Relaxed structures from a DFT study of interstitial H near the interface of SiO2 on Si0.75Ge0.25(110) strained to Si

They can include metastable forms and reference structures, such as a clean host or a free molecule. Learned potentials proposed many of the starting structures, and made any amorphous part.

A periodic cell (Ge24H7O73Si128, net moment 1 μB), relaxed in r2SCAN:
232
Lattice="10.8886 0 0 0 11.5491 0 -0.1192 0.8476 31.2664" pbc="T T T"
Si 1.503 0.271 0.641
Si 7.915 2.152 0.615
Si 1.465 4.031 0.599
Si 7.874 6.053 0.627
Si 1.562 7.875 0.714
Si 8.066 9.882 0.74
Si 6.638 0.181 0.803
Si 2.893 2.166 0.789
Si 2.827 5.942 0.815
Si 6.636 8.024 0.82
Si 2.778 9.87 0.818
Si 6.633 4.097 0.853
Si 9.46 2.163 2.448
Si 9.45 5.996 2.432
Si 10.865 0.269 2.486
Si 10.853 4.082 2.458
Ge 10.85 7.929 2.507
Si 9.493 9.899 2.588
Si 5.398 0.227 2.779
Si 4.047 2.129 2.792
Ge 5.403 4.064 2.849
Si 4.057 5.994 2.774
Ge 5.386 7.966 2.81
Si 4.03 9.898 2.772
Si 1.207 0.246 4.53
Si 8.175 2.158 4.485
Si 1.26 4.137 4.484
Si 8.2 6.018 4.5
Si 6.796 0.269 4.634
Ge 2.592 2.168 4.636
Si 2.643 6.02 4.619
Si 1.272 7.914 4.568
Ge 8.181 9.874 4.602
Si 6.875 4.091 4.679
Si 6.827 7.914 4.679
Ge 2.616 9.88 4.657
Si 10.847 0.22 6.514
Ge 9.476 2.152 6.501
Ge -0.016 4.134 6.507
Si 4.07 6.021 6.507
Si 9.495 6.066 6.464
Si -0.024 7.954 6.53
Si 5.444 0.234 6.562
Ge 4.064 2.19 6.585
Si 5.463 4.125 6.558
Si 5.422 7.95 6.569
Si 4.067 9.876 6.576
Si 9.513 9.864 6.578
Ge 8.12 6.046 8.422
Ge 1.342 0.254 8.475
Si 6.786 0.251 8.49
Si 2.699 2.206 8.535
Si 8.12 2.177 8.48
Si 1.333 4.091 8.487
Si 6.768 4.089 8.493
Ge 2.713 6.036 8.48
Si 1.333 7.985 8.466
Si 6.745 7.994 8.521
Si 2.733 9.86 8.514
Si 8.143 9.883 8.494
Si 9.488 2.179 10.399
Si -0.013 4.075 10.414
Si 4.076 6.08 10.437
Ge 9.545 6.055 10.402
Si 0.018 8.011 10.428
Si 9.515 9.893 10.408
Si -0.034 11.814 10.44
Ge 5.407 11.807 10.449
Si 4.013 2.193 10.465
Ge 5.414 4.117 10.461
Si 5.429 7.979 10.48
Si 4.036 9.855 10.473
Si 8.138 2.19 12.331
Si 2.679 2.187 12.396
Si 1.318 4.102 12.356
Si 6.787 4.094 12.414
Ge 2.675 6.064 12.356
Ge 8.139 6.053 12.389
Si 1.306 8.018 12.402
Si 6.747 7.991 12.434
Si 2.708 9.897 12.421
Ge 8.165 9.897 12.384
Si 1.345 11.805 12.359
Si 6.78 11.835 12.405
Si 4.059 2.178 14.308
Ge 9.523 2.223 14.269
Si 5.429 4.079 14.331
Si 0.014 4.157 14.305
Ge 4.105 6.073 14.326
Si 9.537 6.069 14.307
Si 5.422 11.831 14.329
Si -0.023 7.988 14.35
Si 5.428 8.042 14.393
Si 4.033 9.928 14.392
Si 9.49 9.873 14.37
Ge 0.022 11.786 14.354
Si 1.465 4.109 16.16
Ge 8.085 6.066 16.197
Si 2.784 2.177 16.27
Ge 8.198 2.207 16.29
Si 6.74 4.107 16.27
Si 2.736 6.046 16.261
Si 8.083 9.922 16.255
Si 6.754 11.837 16.267
Si 1.356 11.86 16.344
Ge 1.32 7.987 16.358
Si 6.702 8.032 16.387
Si 2.72 9.938 16.385
Si 9.528 5.96 18.047
Si 0.196 4.21 18.073
Si 4.117 2.197 18.224
Si 9.665 2.349 18.194
Si 5.442 4.131 18.24
Si 4.037 6.018 18.198
Si 10.678 7.993 18.241
Si 9.415 9.982 18.159
Si 5.457 11.814 18.23
Si -0.038 11.832 18.262
Si 5.302 7.965 18.362
Si 4.004 9.988 18.392
H 3.197 2.188 19.403
O 8.65 2.784 19.429
O 8.608 5.54 19.36
O 1.049 4.361 19.502
O 3.089 6.052 19.55
O 6.392 4.133 19.602
O 8.522 10.094 19.555
O 0.846 11.603 19.642
O 6.447 11.76 19.559
O 6.109 7.694 19.809
O 3.116 10.268 19.778
Si 7.97 4.168 19.938
Si 1.911 5.385 20.417
Si 0.259 7.944 20.522
Si 7.443 10.87 20.46
Si 1.758 10.656 20.581
O 0.997 6.575 21.022
O 1.044 9.277 21.036
H 9.823 7.971 21.177
Si 6.115 8.224 21.324
O 6.66 9.745 21.33
O 8.258 4.212 21.507
O 8.143 11.873 21.523
O 2.545 4.585 21.663
O 4.632 8.267 22.002
O 1.945 11.466 21.969
O 6.973 7.26 22.333
O 3.123 2.142 22.481
O 5.004 4.013 22.556
Si 3.405 3.723 22.684
O 6.679 2.05 22.947
Si 7.755 0.856 22.994
Si 8.747 4.653 22.953
Si 2.128 1.039 23.108
O 9.191 6.218 23.071
O 10.004 3.764 23.424
Si 8.087 7.322 23.518
O 0.765 1.736 23.648
Si 6.136 3.429 23.571
Si 4.434 8.377 23.598
O 8.389 8.919 23.721
O 9.094 1.299 23.762
O 7.045 11.231 23.826
O 7.407 4.395 23.854
O 3.179 9.309 23.971
Si 10.253 2.342 24.16
O 2.978 4.032 24.229
O 4.116 6.898 24.199
O 5.768 9.001 24.302
H 0.404 9.797 24.388
O 2.792 11.859 24.406
Si 7.193 9.774 24.452
O 5.383 3.224 25.004
Si 2.5 10.376 24.975
O 7.777 6.893 25.074
O 0.923 10.068 25.148
Si 3.94 3.756 25.512
Si 3.532 6.613 25.68
O 1.913 6.74 25.725
O 10.146 2.607 25.765
O 7.508 9.968 26.029
O 10.224 7.213 26.216
O 4.047 5.196 26.255
Si 8.752 6.51 26.308
O 9.019 4.923 26.356
O 3.303 2.656 26.484
O 3.171 10.231 26.466
O 4.168 7.76 26.632
H 6.12 12.045 26.616
Si 9.467 3.478 26.946
Si 0.806 7.05 26.867
Si 6.675 10.801 27.152
Si 4.076 9.201 27.292
O 8.155 2.788 27.613
O 8.021 7.092 27.649
O 1.267 8.404 27.627
O 1.364 1.374 27.745
O 5.477 9.826 27.673
Si 2.651 2.328 27.911
O 0.858 5.915 28
O 10.49 3.675 28.181
H 8.998 8.512 28.332
O 7.569 11.065 28.455
O 10.072 11.76 28.526
O 2.193 3.716 28.618
O 9.571 9.249 28.577
O 3.699 1.499 28.831
Si 0.806 4.53 28.823
O 7.229 4.935 28.803
O 3.474 8.806 28.883
Si 0.708 12.035 28.921
O 5.92 2.771 29.047
Si 7.42 3.341 28.955
Si 7.245 6.519 28.961
O 5.713 7.116 29.007
Si 1.68 9.077 29.006
O 1.573 10.656 28.978
Si 9.008 10.674 29.067
Si 4.769 2.05 29.913
Si 4.627 7.895 29.914
O 8.126 6.967 30.244
O 8.298 2.986 30.276
O 1.065 8.466 30.335
O 0.749 1.201 30.367
O 0.573 4.842 30.386
O 3.65 6.898 30.678
O 8.93 10.746 30.675
O 5.461 0.877 30.778
O 5.392 8.959 30.825
O 3.966 3.056 30.89
H 3.576 10.718 30.918
H 5.544 4.998 30.994

A periodic cell (Ge24H7O73Si128, net moment 1 μB), relaxed in r2SCAN:
232
Lattice="10.8886 0 0 0 11.5491 0 -0.1192 0.8476 31.2664" pbc="T T T"
Si 1.498 4.108 0.532
Si 1.467 0.318 0.623
Si 7.935 2.182 0.627
Si 2.867 6.037 0.676
Si 7.96 6.085 0.657
Si 1.459 7.896 0.682
Si 2.716 9.885 0.707
Si 6.65 0.224 0.818
Si 2.877 2.201 0.756
Si 6.672 4.144 0.835
Si 8.074 9.92 0.827
Si 6.696 8.037 0.859
Si 9.49 2.21 2.442
Si 0.016 4.123 2.439
Si -0.003 0.313 2.505
Si 9.491 6.023 2.475
Ge 0.005 7.951 2.584
Si 9.542 9.931 2.624
Si 5.354 0.25 2.749
Si 4.018 6.051 2.713
Si 3.984 9.913 2.689
Si 4.032 2.175 2.766
Ge 5.385 4.122 2.804
Ge 5.378 7.999 2.801
Si 1.228 0.28 4.538
Si 8.163 2.194 4.457
Si 1.278 4.164 4.481
Si 8.193 6.044 4.506
Si 6.781 0.295 4.599
Ge 2.61 2.202 4.635
Si 2.659 6.047 4.608
Si 1.297 7.944 4.62
Ge 2.635 9.911 4.633
Ge 8.176 9.905 4.604
Si 6.852 4.125 4.652
Si 6.818 7.945 4.674
Si 10.846 0.247 6.51
Ge 9.464 2.176 6.484
Ge -0.019 4.155 6.494
Si 4.081 6.042 6.501
Si 9.491 6.088 6.468
Si 5.457 0.258 6.552
Ge 4.074 2.211 6.586
Si 5.471 4.145 6.553
Si 5.428 7.973 6.571
Si 10.858 7.98 6.551
Si 4.078 9.902 6.56
Si 9.509 9.892 6.581
Ge 8.121 6.062 8.429
Ge 1.34 0.272 8.473
Si 6.79 0.27 8.487
Si 2.7 2.222 8.532
Si 8.125 2.193 8.477
Si 1.331 4.105 8.479
Si 6.773 4.103 8.49
Ge 2.713 6.05 8.471
Si 1.336 8.002 8.475
Si 6.749 8.011 8.523
Si 2.735 9.88 8.499
Si 8.145 9.902 8.5
Si 9.49 2.189 10.398
Si -0.009 4.084 10.412
Si 4.076 6.089 10.432
Ge 9.549 6.065 10.406
Si 0.021 8.022 10.435
Si 9.518 9.905 10.414
Si -0.03 11.826 10.442
Ge 5.408 11.819 10.445
Si 4.011 2.203 10.464
Ge 5.416 4.126 10.457
Si 5.428 7.99 10.478
Si 4.035 9.868 10.466
Si 8.139 2.194 12.33
Si 2.682 2.191 12.398
Si 1.32 4.106 12.356
Si 6.787 4.098 12.412
Ge 2.678 6.068 12.357
Ge 8.139 6.058 12.393
Si 1.309 8.023 12.409
Si 6.746 7.995 12.433
Si 2.71 9.902 12.42
Ge 8.165 9.902 12.389
Si 1.347 11.809 12.363
Si 6.779 11.839 12.403
Si 4.062 2.176 14.311
Ge 9.525 2.219 14.27
Si 5.432 4.078 14.331
Si 0.014 4.156 14.306
Ge 4.105 6.071 14.333
Si 9.535 6.067 14.315
Si 5.424 11.829 14.331
Si -0.024 7.987 14.356
Si 5.429 8.04 14.393
Si 4.034 9.926 14.393
Si 9.489 9.871 14.378
Ge 0.024 11.783 14.359
Si 1.464 4.104 16.162
Ge 8.087 6.061 16.21
Si 2.784 2.172 16.272
Ge 8.202 2.197 16.293
Si 6.747 4.097 16.267
Si 2.737 6.04 16.272
Si 8.085 9.914 16.267
Si 6.755 11.829 16.271
Ge 1.318 7.979 16.365
Si 6.699 8.025 16.389
Si 2.72 9.929 16.388
Si 1.361 11.854 16.35
Si 0.195 4.2 18.075
Si 9.528 5.949 18.065
Si 4.118 2.186 18.225
Si 9.67 2.335 18.197
Si 5.45 4.114 18.233
Si 4.043 5.995 18.21
Si 9.422 9.973 18.171
Si 5.452 11.797 18.23
Si 10.683 7.982 18.258
Si -0.029 11.82 18.27
Si 5.302 7.949 18.366
Si 4.001 9.972 18.398
H 3.202 2.182 19.407
O 8.657 2.766 19.437
O 8.622 5.519 19.387
O 1.045 4.348 19.505
O 6.397 4.115 19.597
O 3.12 5.992 19.58
O 8.538 10.101 19.571
O 6.436 11.734 19.562
O 0.845 11.587 19.656
O 6.134 7.679 19.798
O 3.115 10.254 19.786
Si 7.971 4.145 19.948
Si 1.921 5.346 20.434
Si 0.282 7.924 20.538
Si 7.441 10.861 20.468
Si 1.763 10.645 20.597
O 1.031 6.558 21.033
O 1.05 9.265 21.06
H 9.847 7.937 21.196
Si 6.135 8.194 21.319
O 6.678 9.718 21.335
O 8.231 4.17 21.524
O 8.113 11.886 21.528
O 2.515 4.509 21.678
O 4.648 8.224 21.986
O 1.955 11.462 21.981
O 6.995 7.221 22.322
O 3.134 2.104 22.618
O 4.979 3.996 22.591
Si 3.381 3.701 22.739
Si 7.73 0.846 23.007
O 6.644 2.03 23.009
Si 8.727 4.614 22.967
O 9.194 6.171 23.082
Si 2.11 0.988 23.172
O 9.983 3.729 23.441
Si 8.102 7.288 23.514
Si 6.106 3.421 23.616
Si 4.469 8.34 23.587
O 0.74 1.706 23.669
O 8.437 8.881 23.68
O 9.069 1.273 23.785
O 7.041 11.193 23.816
O 7.391 4.378 23.879
O 3.221 9.274 23.966
H 0.387 9.642 24.099
Si 10.232 2.31 24.178
O 4.174 6.862 24.205
O 5.83 8.946 24.246
O 2.955 4.078 24.27
Si 7.237 9.728 24.407
O 2.684 11.756 24.479
O 0.801 9.886 24.929
Si 2.384 10.236 24.963
O 5.35 3.246 25.052
O 7.807 6.892 25.096
Si 3.908 3.796 25.557
Si 3.652 6.687 25.729
O 10.124 2.578 25.784
O 2.045 6.934 25.802
O 7.592 9.922 25.983
O 10.303 7.164 26.096
O 4.046 5.23 26.313
Si 8.826 6.511 26.294
O 9.044 4.921 26.391
H 6.713 0.732 26.543
O 3.24 2.686 26.505
O 2.829 10.003 26.509
O 4.38 7.849 26.576
Si 0.836 6.997 26.854
Si 9.451 3.457 26.962
Si 6.744 10.89 26.983
O 5.272 10.305 27.145
Si 4.055 9.274 27.269
O 8.112 2.803 27.609
O 8.266 7.177 27.705
O 1.363 1.294 27.781
O 0.883 5.713 27.804
Si 2.646 2.272 27.934
O 1.019 8.245 27.872
O 10.462 3.575 28.223
H 9.139 8.6 28.255
O 7.448 10.776 28.451
O 9.844 11.97 28.508
O 9.671 9.361 28.635
O 2.164 3.61 28.711
O 3.747 1.479 28.817
Si 0.792 4.46 28.807
O 7.393 5.003 28.813
O 3.847 8.903 28.833
Si 0.521 12.125 28.947
O 5.896 2.907 29.038
Si 7.426 3.397 28.96
Si 7.425 6.585 29.003
O 5.926 7.19 29.033
Si 0.456 9.12 29.059
O 1.056 10.593 29.068
Si 8.879 10.839 29.112
Si 4.765 8.009 29.843
Si 4.801 2.082 29.894
O 8.281 2.965 30.274
O 0.561 4.919 30.333
O 8.309 7.018 30.293
O 0.614 1.294 30.38
O 0.458 8.504 30.521
O 3.784 6.996 30.633
O 5.564 0.925 30.721
O 8.894 10.796 30.691
O 5.531 9.016 30.84
H 3.519 10.75 30.811
O 3.982 3.044 30.894
H 5.612 5.043 30.951

A periodic cell (Ge24H7O73Si128, charge -1), relaxed in r2SCAN:
232
Lattice="10.8886 0 0 0 11.5491 0 -0.1192 0.8476 31.2664" pbc="T T T"
Si 1.517 0.34 0.633
Si 7.937 2.161 0.634
Si 1.502 4.095 0.552
Si 7.97 6.097 0.614
Si 1.452 7.911 0.602
Si 2.85 6.041 0.664
Si 2.728 9.886 0.682
Si 6.627 0.222 0.849
Si 2.915 2.221 0.791
Si 6.697 4.144 0.825
Si 6.706 8.051 0.806
Si 8.082 9.95 0.784
Si 0.003 0.301 2.504
Si 9.495 2.202 2.457
Si 0.011 4.125 2.457
Si 9.492 6.035 2.456
Ge 0.017 7.96 2.544
Si 9.527 9.926 2.62
Si 4.023 6.062 2.701
Si 3.988 9.908 2.678
Si 5.352 0.25 2.785
Si 4.066 2.194 2.796
Ge 5.412 4.142 2.799
Ge 5.404 8.004 2.775
Si 1.238 0.272 4.537
Si 8.156 2.196 4.461
Si 1.284 4.164 4.485
Si 8.202 6.051 4.488
Si 6.784 0.289 4.619
Ge 2.613 2.203 4.639
Si 2.667 6.053 4.595
Si 1.294 7.948 4.592
Ge 2.645 9.903 4.622
Ge 8.185 9.904 4.605
Si 6.857 4.138 4.653
Si 6.82 7.949 4.662
Si 10.85 0.246 6.504
Ge 9.463 2.171 6.474
Si 5.467 4.146 6.549
Ge -0.022 4.152 6.489
Si 4.076 6.044 6.498
Si 9.496 6.09 6.46
Si -0.025 7.981 6.54
Si 5.453 0.258 6.558
Ge 4.072 2.209 6.588
Si 5.431 7.972 6.562
Si 4.076 9.898 6.554
Si 9.511 9.89 6.58
Ge 8.121 6.061 8.418
Ge 1.341 0.266 8.468
Si 6.786 0.264 8.487
Si 2.699 2.22 8.53
Si 8.122 2.188 8.462
Si 1.33 4.105 8.477
Si 6.77 4.101 8.488
Ge 2.714 6.048 8.467
Si 1.334 7.994 8.47
Si 6.744 8.004 8.518
Si 2.735 9.873 8.495
Si 8.143 9.896 8.496
Si 9.483 2.183 10.389
Si -0.016 4.082 10.407
Si 4.072 6.081 10.424
Ge 9.537 6.058 10.396
Si 0.013 8.015 10.427
Si 9.508 9.896 10.413
Si -0.038 11.816 10.435
Ge 5.402 11.811 10.443
Si 4.007 2.199 10.465
Ge 5.414 4.121 10.456
Si 5.426 7.983 10.474
Si 4.03 9.859 10.465
Si 8.128 2.186 12.318
Ge 2.673 6.059 12.347
Si 2.675 2.182 12.396
Si 1.313 4.096 12.351
Si 6.777 4.088 12.413
Ge 8.131 6.047 12.385
Si 1.302 8.014 12.405
Si 6.739 7.987 12.432
Si 2.704 9.894 12.416
Ge 8.158 9.893 12.387
Si 1.339 11.8 12.358
Si 6.77 11.828 12.401
Si 4.05 2.163 14.308
Ge 9.514 2.209 14.251
Si 0.003 4.143 14.298
Si 5.421 4.064 14.333
Ge 4.094 6.058 14.326
Si 9.524 6.055 14.311
Ge 0.012 11.774 14.349
Si 5.414 11.817 14.324
Si -0.032 7.973 14.355
Si 5.422 8.025 14.393
Si 4.025 9.911 14.39
Si 9.481 9.858 14.376
Si 1.448 4.087 16.159
Ge 8.075 6.044 16.204
Si 2.771 2.156 16.268
Ge 8.197 2.184 16.271
Si 6.732 4.082 16.274
Si 2.719 6.024 16.254
Si 8.077 9.9 16.264
Si 1.343 11.836 16.343
Si 6.75 11.818 16.257
Ge 1.298 7.963 16.368
Si 6.689 8.011 16.387
Si 2.706 9.912 16.381
Si 0.186 4.181 18.083
Si 9.512 5.926 18.065
Si 4.108 2.168 18.221
Si 9.659 2.313 18.185
Si 5.431 4.102 18.246
Si 4.023 5.987 18.191
Si 9.397 9.952 18.184
Si 5.452 11.786 18.22
Si 10.659 7.961 18.261
Si -0.045 11.795 18.274
Si 5.287 7.932 18.365
Si 4.001 9.962 18.387
H 3.18 2.154 19.392
O 8.601 2.74 19.373
O 8.59 5.49 19.364
O 1.048 4.323 19.497
O 3.065 6.017 19.527
O 6.441 11.725 19.533
O 6.372 4.104 19.605
O 8.505 10.075 19.566
O 0.854 11.569 19.632
O 6.094 7.64 19.786
O 3.122 10.264 19.758
Si 7.953 4.114 19.951
Si 1.914 5.339 20.43
Si 0.27 7.912 20.547
Si 7.407 10.835 20.482
Si 1.774 10.638 20.596
O 0.995 6.531 21.018
O 1.078 9.24 21.003
H 9.832 7.954 21.186
Si 6.082 8.153 21.326
O 6.596 9.69 21.28
O 8.28 4.097 21.501
O 8.078 11.855 21.527
O 2.564 4.531 21.648
O 4.585 8.158 21.96
O 1.971 11.454 21.958
O 6.976 7.166 22.265
O 3.109 2.106 22.517
O 4.999 3.954 22.569
Si 3.4 3.682 22.717
Si 7.724 0.789 23.042
O 6.633 1.977 23.029
Si 8.753 4.575 22.956
O 9.186 6.142 22.995
Si 2.134 0.983 23.157
O 10.011 3.701 23.436
Si 8.088 7.251 23.47
Si 6.116 3.381 23.617
Si 4.408 8.314 23.575
O 8.393 8.837 23.625
O 9.088 1.258 23.736
O 0.763 1.683 23.66
O 7.407 4.335 23.84
O 7.048 11.122 23.808
O 3.183 9.283 23.946
Si 10.248 2.272 24.18
O 2.957 4.031 24.241
O 4.06 6.847 24.191
O 5.801 8.889 24.15
Si 7.209 9.659 24.45
O 2.81 11.807 24.433
O 5.356 3.273 25.048
O 7.816 6.815 25.028
O 0.89 10.209 24.96
Si 2.505 10.313 25.008
H 0.406 9.397 25.119
Si 3.905 3.796 25.546
O 10.149 2.543 25.779
Si 3.613 6.705 25.752
O 2.01 6.969 25.888
O 7.507 9.758 25.993
O 10.29 7.161 26.1
O 9.086 4.884 26.309
O 3.994 5.227 26.297
Si 8.812 6.479 26.264
O 3.255 2.689 26.505
O 3.093 10.076 26.492
H 6.002 12.119 26.483
O 4.43 7.818 26.551
H 8.196 11.844 26.591
Si 9.473 3.444 26.941
Si 0.792 7.086 26.937
Si 6.944 11.059 26.974
Si 4.258 9.261 27.303
O 5.575 10.071 27.432
O 8.138 2.829 27.626
O 8.154 7.027 27.63
O 1.373 1.359 27.803
O 0.953 8.414 27.828
Si 2.653 2.324 27.943
O 0.847 5.86 27.97
O 10.494 3.624 28.191
O 7.405 11.04 28.624
O 9.871 12.146 28.63
O 2.19 3.698 28.684
O 9.651 9.546 28.706
Si 0.794 4.505 28.822
O 3.806 8.783 28.817
O 3.732 1.538 28.858
Si 7.479 3.36 28.998
O 7.431 4.96 28.975
Si 7.45 6.561 28.994
Si 0.319 9.265 29.03
Si 0.545 12.19 28.985
O 5.948 2.873 29.112
O 5.935 7.114 29.115
Si 8.897 10.935 29.121
O 1.108 10.677 29.154
Si 4.755 7.965 29.832
Si 4.803 2.096 29.923
O 8.331 2.902 30.32
O 8.347 7.012 30.29
O 0.722 1.41 30.409
O 0.544 4.845 30.39
O 0.469 8.541 30.479
O 3.799 6.942 30.671
O 5.48 0.934 30.819
H 3.561 10.757 30.817
O 8.955 10.953 30.759
O 3.999 3.093 30.925
O 5.474 8.99 30.864
H 5.59 5.03 30.991

A periodic cell (Ge24H7O73Si128, charge -1), relaxed in r2SCAN:
232
Lattice="10.8886 0 0 0 11.5491 0 -0.1192 0.8476 31.2664" pbc="T T T"
Si 8.006 6.11 0.547
Si 1.52 0.342 0.617
Si 7.995 2.195 0.605
Si 1.548 4.067 0.558
Si 2.982 2.188 0.726
Si 2.873 6.04 0.674
Si 1.48 7.903 0.688
Si 2.741 9.89 0.697
Si 6.72 0.223 0.815
Si 6.727 4.16 0.789
Si 6.736 8.045 0.84
Si 8.129 9.92 0.796
Si 9.52 6.029 2.421
Si 0.04 0.318 2.51
Si 9.528 2.216 2.453
Si 0.058 4.127 2.464
Ge 0.041 7.952 2.597
Si 9.582 9.932 2.618
Si 5.404 0.25 2.743
Si 4.047 6.043 2.705
Si 4.021 9.918 2.675
Si 4.099 2.182 2.756
Ge 5.449 4.134 2.774
Ge 5.411 7.993 2.785
Si 1.269 0.28 4.54
Si 8.183 2.199 4.454
Si 1.313 4.162 4.493
Si 8.226 6.046 4.462
Si 6.809 0.292 4.6
Ge 2.653 2.205 4.614
Si 6.879 4.135 4.64
Si 2.695 6.047 4.602
Si 1.33 7.947 4.619
Ge 2.674 9.91 4.62
Ge 8.207 9.907 4.588
Si 6.846 7.947 4.657
Si 9.514 6.089 6.443
Si -0.02 0.249 6.5
Si 5.474 0.26 6.542
Ge 9.48 2.171 6.471
Ge -0.004 4.15 6.488
Si 5.489 4.146 6.538
Si 4.1 6.044 6.501
Si -0.009 7.982 6.548
Ge 4.092 2.21 6.575
Si 5.454 7.973 6.559
Si 4.098 9.9 6.552
Si 9.528 9.892 6.569
Ge 8.135 6.062 8.404
Ge 1.352 0.267 8.465
Si 6.798 0.266 8.478
Si 2.711 2.221 8.515
Si 8.134 2.189 8.457
Si 1.341 4.107 8.475
Si 6.784 4.102 8.48
Ge 2.726 6.05 8.465
Si 1.345 7.995 8.476
Si 6.758 8.005 8.516
Si 2.747 9.874 8.489
Si 8.155 9.899 8.486
Si 9.488 2.186 10.387
Si -0.011 4.085 10.402
Ge 5.417 4.123 10.444
Si 4.075 6.084 10.425
Ge 9.541 6.06 10.388
Si 0.017 8.017 10.427
Si 9.512 9.898 10.409
Si -0.034 11.818 10.43
Ge 5.406 11.813 10.432
Si 4.011 2.2 10.455
Si 5.431 7.985 10.47
Si 4.035 9.861 10.46
Si 8.124 2.189 12.312
Si 1.31 4.099 12.348
Ge 2.67 6.062 12.346
Si 2.672 2.184 12.384
Si 6.772 4.091 12.403
Ge 8.127 6.05 12.375
Si 1.299 8.017 12.405
Si 6.734 7.989 12.433
Si 2.701 9.897 12.408
Ge 8.153 9.896 12.38
Si 1.335 11.802 12.355
Si 6.765 11.832 12.394
Ge 9.501 2.212 14.248
Si 4.037 2.166 14.299
Si -0.009 4.146 14.291
Si 5.408 4.068 14.32
Ge 4.082 6.063 14.331
Si 9.513 6.06 14.303
Ge -0.002 11.777 14.342
Si 5.404 11.822 14.317
Si -0.044 7.978 14.351
Si 5.412 8.029 14.395
Si 4.015 9.916 14.383
Si 9.466 9.861 14.374
Si 1.427 4.09 16.154
Ge 8.057 6.05 16.192
Si 2.749 2.158 16.256
Ge 8.18 2.188 16.267
Si 6.718 4.087 16.256
Si 2.693 6.029 16.255
Si 8.057 9.903 16.262
Si 1.317 11.842 16.339
Si 6.734 11.822 16.252
Ge 1.276 7.971 16.367
Si 6.667 8.013 16.397
Si 2.683 9.922 16.367
Si 0.158 4.187 18.075
Si 9.487 5.933 18.057
Si 4.085 2.171 18.206
Si 9.63 2.323 18.188
Si 5.403 4.106 18.215
Si 3.989 5.981 18.194
Si 9.371 9.958 18.187
Si 5.434 11.793 18.215
Si 10.633 7.968 18.258
Si 10.815 11.805 18.274
Si 5.237 7.938 18.368
Si 3.973 9.974 18.368
O 8.554 5.501 19.348
H 3.16 2.166 19.379
O 8.582 2.756 19.382
O 1.013 4.327 19.491
O 6.42 11.736 19.53
O 6.337 4.106 19.573
O 3.062 5.975 19.553
O 8.472 10.072 19.566
O 0.826 11.585 19.633
O 3.09 10.27 19.736
O 5.984 7.662 19.82
Si 7.911 4.13 19.942
Si 1.876 5.332 20.438
Si 0.235 7.92 20.547
Si 7.377 10.837 20.482
Si 1.748 10.642 20.584
O 0.973 6.543 21.006
O 1.046 9.25 20.994
H 9.802 7.955 21.193
O 6.551 9.71 21.286
Si 5.977 8.191 21.354
O 8.18 4.13 21.496
O 8.062 11.854 21.53
O 2.468 4.514 21.679
O 1.969 11.452 21.947
O 4.481 8.289 21.997
O 6.79 7.18 22.318
O 3.066 2.106 22.582
O 4.911 3.99 22.588
Si 3.32 3.693 22.757
O 6.516 1.971 22.943
Si 7.656 0.835 23.013
Si 8.656 4.606 22.957
O 9.026 6.178 22.998
Si 2.045 0.986 23.147
O 9.959 3.753 23.359
O 0.644 1.685 23.539
Si 6.031 3.364 23.6
Si 7.893 7.223 23.554
Si 4.3 8.392 23.612
O 8.236 8.832 23.607
O 8.964 1.353 23.779
O 7.336 4.271 23.843
O 6.985 11.18 23.811
O 3.03 9.302 23.987
Si 10.188 2.345 24.129
O 3.993 6.915 24.219
O 5.648 9.032 24.249
O 2.886 4.049 24.284
Si 7.12 9.701 24.408
O 2.604 11.809 24.483
O 5.268 3.186 25.031
O 0.685 10.146 24.963
Si 2.292 10.306 25.023
O 7.534 6.78 25.05
H 0.254 9.292 25.059
H 9.654 7.597 25.3
Si 3.865 3.805 25.567
O 10.198 2.636 25.723
Si 3.568 6.711 25.776
O 1.961 6.901 25.975
O 7.538 9.895 25.958
O 9.014 4.973 26.07
Si 8.912 6.651 26.197
O 4.051 5.247 26.276
O 2.855 10.08 26.528
O 3.189 2.752 26.576
O 4.324 7.875 26.6
H 6.751 12.26 26.563
Si 9.568 3.668 26.82
Si 6.779 10.868 27.014
O 10.381 6.649 27.167
O 5.289 10.321 27.2
Si 1.025 6.923 27.315
Si 4.055 9.309 27.297
O 7.989 7.151 27.495
O 8.337 2.946 27.627
O 1.423 1.239 27.841
Si 2.693 2.22 28.001
O 10.695 3.924 27.976
O 1.248 8.358 28.038
O 1.662 5.828 28.33
O 7.513 10.783 28.456
O 9.88 12.008 28.565
O 9.776 9.404 28.67
O 3.885 1.449 28.79
Si 0.987 4.492 28.907
O 7.434 5.032 28.938
Si 7.444 6.642 28.892
O 3.879 8.948 28.872
O 2.208 3.429 28.955
Si 7.581 3.442 28.96
Si 0.542 12.119 29.013
O 6.075 2.845 29.051
O 5.915 7.171 29.097
Si 0.425 9.181 29.125
Si 8.979 10.753 29.077
O 1.131 10.635 29.277
Si 4.933 2.051 29.864
Si 4.783 8.03 29.853
O 8.33 7.089 30.216
O 8.419 2.991 30.299
O 0.621 1.359 30.432
O 0.516 4.763 30.447
O 0.438 8.52 30.606
O 5.644 0.883 30.733
O 3.812 7.025 30.681
O 8.917 10.825 30.692
H 3.582 10.76 30.838
O 4.118 2.994 30.909
O 5.534 9.042 30.875
H 5.607 5.028 30.964
